Relaxed crystal structures

CoGa4 (R-3m), relaxed in r2SCAN+rVV10:
{"group": "R-3m", "cell": {"a": 3.897, "c": 18.61}, "sites": [["Co", "3a", 0, 0, 0], ["Ga", "6c", 0, 0, 0.1288], ["Ga", "6c", 0, 0, 0.3751]]}

ScIr2Ga7 (I4/mmm), relaxed in r2SCAN+rVV10:
{"group": "I4/mmm", "cell": {"a": 4.134, "c": 19.706}, "sites": [["Sc", "2a", 0, 0, 0], ["Ir", "4e", 0, 0, 0.1697], ["Ga", "2b", 0, 0, 0.5], ["Ga", "4d", 0, 0.5, 0.25], ["Ga", "8g", 0, 0.5, 0.102]]}

SrPdGa3 (Cmcm), relaxed in r2SCAN+rVV10:
{"group": "Cmcm", "cell": {"a": 6.408, "b": 10.388, "c": 5.965}, "sites": [["Sr", "4c", 0, 0.2352, 0.25], ["Pd", "4c", 0, 0.9017, 0.25], ["Ga", "4c", 0, 0.6603, 0.25], ["Ga", "8e", 0.281, 0, 0]]}

BaPtGa3 (Cmcm), relaxed in r2SCAN+rVV10:
{"group": "Cmcm", "cell": {"a": 6.471, "b": 10.581, "c": 6.225}, "sites": [["Ba", "4c", 0, 0.2571, 0.25], ["Pt", "4c", 0, 0.6106, 0.25], ["Ga", "4c", 0, 0.8526, 0.25], ["Ga", "8e", 0.2407, 0, 0]]}

KPdGa2Ge (C2221), relaxed in r2SCAN+rVV10:
{"group": "C222_1", "cell": {"a": 6.371, "b": 10.443, "c": 6.066}, "sites": [["K", "4b", 0, 0.2377, 0.25], ["Pd", "4b", 0, 0.9075, 0.25], ["Ga", "4b", 0, 0.6653, 0.25], ["Ga", "4a", 0.2847, 0, 0], ["Ge", "4a", 0.7179, 0, 0]]}
